Relaxed structures from a DFT study of MoOCl3 adsorbed on Si-terminated Mo5Si3(110)

They can include metastable forms and reference structures, such as a clean host or a free molecule. Learned potentials proposed many of the starting structures, and made any amorphous part.

A slab (Cl3Mo31OSi24), relaxed in rev-vdW-DF2 with the first 21 atoms held:
59
Lattice="10.0396 0 0 -0.743 10.012 0 0 0 22.5" pbc="T T F"
Si 9.141 0.834 6
Si 7.344 2.503 6
Si 5.547 4.172 6
Si 3.75 5.84 6
Si 1.953 7.509 6
Si 0.156 9.178 6
Mo 6.842 0.161 7.01
Mo 1.4 1.508 7.01
Mo 3.248 3.498 7.01
Mo 7.846 4.845 7.01
Mo -0.346 6.835 7.01
Mo 4.251 8.183 7.01
Si 4.121 0.834 7.129
Si 0.527 4.172 7.129
Si 6.973 7.509 7.129
Mo 8.93 2.409 8.058
Mo 5.758 2.597 8.058
Mo 5.335 5.746 8.058
Mo 2.164 5.935 8.058
Mo 1.741 9.083 8.058
Mo 8.61 9.272 8.058
Si 0.766 0.828 9.375
Si 7.477 0.818 9.404
Mo 3.232 1.65 9.41
Mo 1.407 3.344 9.398
Si 3.877 4.17 9.373
Si 7.222 4.156 9.383
Mo -0.367 4.996 9.435
Mo 7.857 6.666 9.43
Si 0.265 7.522 9.396
Si 3.626 7.497 9.375
Mo 6.08 8.334 9.447
Mo 4.261 10.009 9.436
Mo 5.767 2.557 10.73
Mo 2.127 5.93 10.716
Mo 8.891 2.433 10.77
Mo 5.344 5.739 10.76
Mo 1.781 9.057 10.77
Mo 8.623 9.287 10.755
Mo 1.4 1.534 11.709
Mo 3.245 3.495 11.708
Si 7.003 7.484 11.745
Si 4.056 0.889 11.784
Si 0.58 4.105 11.774
Mo 7.84 4.815 11.827
Mo -0.373 6.739 11.823
Mo 4.239 8.171 11.793
Mo 6.787 0.147 11.872
Si 9.183 0.928 12.841
Si 7.282 2.493 12.829
Si 5.501 4.138 12.78
Si 3.721 5.8 12.765
Si 1.952 7.418 12.78
Si 0.251 9.301 12.811
Mo 7.895 8.748 13.752
Cl 8.71 5.829 13.948
Cl 5.275 9.02 13.91
O -0.221 8.794 14.31
Cl 7.494 9.074 16.02

A slab (Cl3Mo31OSi24), relaxed in rev-vdW-DF2 with the first 21 atoms held:
59
Lattice="10.0396 0 0 -0.743 10.012 0 0 0 22.5" pbc="T T F"
Si 9.141 0.834 6
Si 7.344 2.503 6
Si 5.547 4.172 6
Si 3.75 5.84 6
Si 1.953 7.509 6
Si 0.156 9.178 6
Mo 6.842 0.161 7.01
Mo 1.4 1.508 7.01
Mo 3.248 3.498 7.01
Mo 7.846 4.845 7.01
Mo -0.346 6.835 7.01
Mo 4.251 8.183 7.01
Si 4.121 0.834 7.129
Si 0.527 4.172 7.129
Si 6.973 7.509 7.129
Mo 8.93 2.409 8.058
Mo 5.758 2.597 8.058
Mo 5.335 5.746 8.058
Mo 2.164 5.935 8.058
Mo 1.741 9.083 8.058
Mo 8.61 9.272 8.058
Mo 5.006 0.015 9.415
Si 0.769 0.836 9.384
Si 7.474 0.835 9.383
Mo 3.231 1.656 9.444
Mo 1.425 3.336 9.422
Si 3.871 4.179 9.387
Si 7.225 4.17 9.393
Mo 9.667 4.999 9.44
Mo 7.862 6.685 9.441
Si 0.275 7.497 9.406
Si 3.632 7.51 9.374
Mo 6.083 8.335 9.397
Mo 5.725 2.603 10.732
Mo 2.169 5.952 10.736
Mo 1.73 9.11 10.733
Mo 8.623 9.246 10.737
Mo 8.935 2.416 10.764
Mo 5.37 5.73 10.756
Mo 6.837 0.168 11.728
Si 0.56 4.188 11.682
Si 6.88 7.601 11.734
Mo 4.256 8.193 11.718
Si 4.173 0.783 11.808
Mo 1.433 1.459 11.823
Mo 3.278 3.438 11.814
Mo 7.826 4.839 11.864
Mo -0.363 6.795 11.899
Si 3.766 5.847 12.748
Si 9.123 0.788 12.756
Si 7.315 2.469 12.777
Si 5.533 4.149 12.83
Si 1.994 7.533 12.754
Si 0.159 9.155 12.813
Cl 2.084 2.648 13.939
Cl 8.435 6.061 14.015
Mo 0.143 4.413 14.091
O 1.307 5.432 14.761
Cl 9.099 2.951 15.55

A slab (Cl3Mo31OSi24, net moment 0.5 μB), relaxed in rev-vdW-DF2 with the first 21 atoms held:
59
Lattice="10.0396 0 0 -0.743 10.012 0 0 0 22.5" pbc="T T F"
Si 9.141 0.834 6
Si 7.344 2.503 6
Si 5.547 4.172 6
Si 3.75 5.84 6
Si 1.953 7.509 6
Si 0.156 9.178 6
Mo 6.842 0.161 7.01
Mo 1.4 1.508 7.01
Mo 3.248 3.498 7.01
Mo 7.846 4.845 7.01
Mo -0.346 6.835 7.01
Mo 4.251 8.183 7.01
Si 4.121 0.834 7.129
Si 0.527 4.172 7.129
Si 6.973 7.509 7.129
Mo 8.93 2.409 8.058
Mo 5.758 2.597 8.058
Mo 5.335 5.746 8.058
Mo 2.164 5.935 8.058
Mo 1.741 9.083 8.058
Mo 8.61 9.272 8.058
Mo 4.999 0.009 9.413
Si 0.786 0.823 9.392
Si 7.465 0.825 9.37
Mo 3.239 1.656 9.448
Mo 1.431 3.339 9.419
Si 3.88 4.175 9.38
Si 7.242 4.169 9.402
Mo -0.36 5.012 9.433
Mo 7.861 6.69 9.431
Si 0.296 7.51 9.386
Si 3.61 7.489 9.403
Mo 6.075 8.334 9.395
Mo 8.91 2.381 10.736
Mo 5.75 2.594 10.739
Mo 5.393 5.721 10.719
Mo 2.137 5.909 10.822
Mo 1.732 9.102 10.762
Mo 8.621 9.254 10.764
Mo 6.816 0.154 11.719
Si 0.47 4.119 11.665
Si 6.844 7.619 11.725
Si 4.165 0.781 11.816
Mo 1.456 1.502 11.809
Mo 3.319 3.48 11.8
Mo -0.443 6.875 11.799
Mo 4.212 8.17 11.757
Mo 7.872 4.815 11.882
Si 3.897 5.862 12.733
Si 9.143 0.81 12.772
Si 7.354 2.447 12.787
Si 5.582 4.148 12.818
Si 0.18 9.19 12.834
Si 1.946 7.445 12.906
Cl 2.142 2.928 13.915
Mo 0.535 5.035 13.872
Cl 8.51 6.242 13.921
O 1.69 6.529 14.326
Cl 9.561 3.737 15.501

A slab (Cl3Mo31OSi24), relaxed in rev-vdW-DF2 with the first 21 atoms held:
59
Lattice="10.0396 0 0 -0.743 10.012 0 0 0 22.5" pbc="T T F"
Si 9.141 0.834 6
Si 7.344 2.503 6
Si 5.547 4.172 6
Si 3.75 5.84 6
Si 1.953 7.509 6
Si 0.156 9.178 6
Mo 6.842 0.161 7.01
Mo 1.4 1.508 7.01
Mo 3.248 3.498 7.01
Mo 7.846 4.845 7.01
Mo -0.346 6.835 7.01
Mo 4.251 8.183 7.01
Si 4.121 0.834 7.129
Si 0.527 4.172 7.129
Si 6.973 7.509 7.129
Mo 8.93 2.409 8.058
Mo 5.758 2.597 8.058
Mo 5.335 5.746 8.058
Mo 2.164 5.935 8.058
Mo 1.741 9.083 8.058
Mo 8.61 9.272 8.058
Mo 5.006 0.012 9.425
Si 0.744 0.846 9.391
Si 7.481 0.849 9.361
Mo 3.23 1.658 9.4
Mo 1.41 3.365 9.428
Si 7.234 4.143 9.392
Si 3.883 4.179 9.386
Mo -0.343 4.992 9.428
Mo 7.859 6.681 9.399
Si 0.286 7.518 9.386
Si 3.633 7.516 9.418
Mo 6.086 8.33 9.425
Mo 5.349 5.79 10.748
Mo 1.784 9.102 10.748
Mo 8.925 2.404 10.805
Mo 5.74 2.556 10.773
Mo 2.174 5.946 10.758
Mo 8.57 9.25 10.772
Mo 1.413 1.529 11.732
Mo 3.23 3.51 11.734
Mo 7.866 4.859 11.732
Mo -0.335 6.818 11.734
Mo 6.827 0.143 11.755
Si 4.01 0.942 11.768
Si 0.526 4.171 11.839
Si 7.087 7.406 11.767
Mo 4.281 8.217 11.922
Si 9.143 0.831 12.839
Si 7.34 2.505 12.839
Si 5.563 4.191 12.756
Si 3.77 5.834 12.799
Si 1.942 7.529 12.799
Si 0.173 9.196 12.756
O 5.307 9.318 13.38
Mo 7.201 0.551 14.463
Cl 5.196 1.687 14.947
Cl 7.747 8.657 14.957
Cl 8.247 1.691 16.182
